Relaxed crystal structures

LaCu4P3 (P4/nmm), relaxed in r2SCAN:
{"group": "P4/nmm", "origin": 2, "cell": {"a": 5.799, "c": 7.311}, "sites": [["La", "2c", 0.25, 0.25, 0.025], ["Cu", "8j", 0.0228, 0.0228, 0.6725], ["P", "2c", 0.25, 0.25, 0.4703], ["P", "4f", 0.75, 0.25, 0.1562]]}

KCd4P3 (P4/mmm), relaxed in PBE:
{"group": "P4/mmm", "cell": {"a": 4.437, "c": 10.393}, "sites": [["K", "1a", 0, 0, 0], ["Cd", "4i", 0, 0.5, 0.3327], ["P", "1b", 0, 0, 0.5], ["P", "2h", 0.5, 0.5, 0.1943]]}

CuGe4P3 (Amm2), relaxed in r2SCAN:
{"group": "Amm2", "cell": {"a": 3.846, "b": 7.667, "c": 10.856}, "sites": [["Cu", "2a", 0, 0, 0], ["Ge", "2a", 0, 0, 0.5145], ["Ge", "4e", 0.5, 0.2673, 0.2559], ["Ge", "2b", 0.5, 0, 0.3798], ["P", "4d", 0, 0.238, 0.1251], ["P", "2b", 0.5, 0, 0.8903]]}

AgGe4P3 (Amm2), relaxed in r2SCAN:
{"group": "Amm2", "cell": {"a": 3.891, "b": 7.863, "c": 11.259}, "sites": [["Ag", "2a", 0, 0, 0], ["Ge", "2a", 0, 0, 0.512], ["Ge", "4e", 0.5, 0.2678, 0.2516], ["Ge", "2b", 0.5, 0, 0.377], ["P", "4d", 0, 0.2499, 0.1264], ["P", "2b", 0.5, 0, 0.8727]]}

CuGe4P3 (Pmm2), relaxed in r2SCAN:
{"group": "Pmm2", "cell": {"a": 3.846, "b": 7.657, "c": 5.444}, "sites": [["Cu", "1a", 0, 0, 0], ["Ge", "1b", 0, 0.5, 0.0473], ["Ge", "2h", 0.5, 0.2377, 0.5201], ["Ge", "1d", 0.5, 0.5, 0.7781], ["P", "2g", 0, 0.2329, 0.258], ["P", "1c", 0.5, 0, 0.7792]]}

CuGe4P3 (C2221), relaxed in r2SCAN:
{"group": "C222_1", "cell": {"a": 10.825, "b": 10.867, "c": 5.442}, "sites": [["Cu", "4a", 0.8758, 0, 0], ["Ge", "4a", 0.3682, 0, 0], ["Ge", "8c", 0.1239, 0.2446, 0.0301], ["Ge", "4b", 0, 0.6283, 0.25], ["P", "4b", 0, 0.1106, 0.25], ["P", "8c", 0.7606, 0.8791, 0.2509]]}

CuGe4P3 (R3m), relaxed in PBE:
{"group": "R3m", "cell": {"a": 7.786, "c": 9.562}, "sites": [["Cu", "3a", 0, 0, 0], ["Ge", "3a", 0, 0, 0.2441], ["Ge", "9b", 0.1644, 0.8356, 0.3569], ["P", "9b", 0.8379, 0.1621, 0.9453]]}

CuGe4P3 (Amm2), relaxed in PBE:
{"group": "Amm2", "cell": {"a": 3.898, "b": 7.755, "c": 10.97}, "sites": [["Cu", "2a", 0, 0, 0], ["Ge", "2a", 0, 0, 0.5161], ["Ge", "4e", 0.5, 0.2678, 0.2567], ["Ge", "2b", 0.5, 0, 0.381], ["P", "4d", 0, 0.2374, 0.1261], ["P", "2b", 0.5, 0, 0.8922]]}

LiGe4P3 (Amm2), relaxed in PBE:
{"group": "Amm2", "cell": {"a": 3.892, "b": 7.864, "c": 11.275}, "sites": [["Li", "2a", 0, 0, 0], ["Ge", "2a", 0, 0, 0.5176], ["Ge", "4e", 0.5, 0.2705, 0.2579], ["Ge", "2b", 0.5, 0, 0.3814], ["P", "4d", 0, 0.2458, 0.1302], ["P", "2b", 0.5, 0, 0.8829]]}

LiGe4P3 (Amm2), relaxed in r2SCAN:
{"group": "Amm2", "cell": {"a": 3.848, "b": 7.775, "c": 11.16}, "sites": [["Li", "2a", 0, 0, 0], ["Ge", "2a", 0, 0, 0.5162], ["Ge", "4e", 0.5, 0.27, 0.2575], ["Ge", "2b", 0.5, 0, 0.3807], ["P", "4d", 0, 0.2465, 0.1299], ["P", "2b", 0.5, 0, 0.8818]]}

CuGe4P3 (P2221), relaxed in r2SCAN:
{"group": "P222_1", "cell": {"a": 10.807, "b": 5.463, "c": 5.438}, "sites": [["Cu", "2a", 0.881, 0, 0], ["Ge", "2a", 0.3649, 0, 0], ["Ge", "2b", 0.1139, 0.5, 0], ["Ge", "2b", 0.6349, 0.5, 0], ["Ge", "2d", 0.5, 0.2462, 0.25], ["P", "2c", 0, 0.2349, 0.25], ["P", "4e", 0.7648, 0.7603, 0.2426]]}
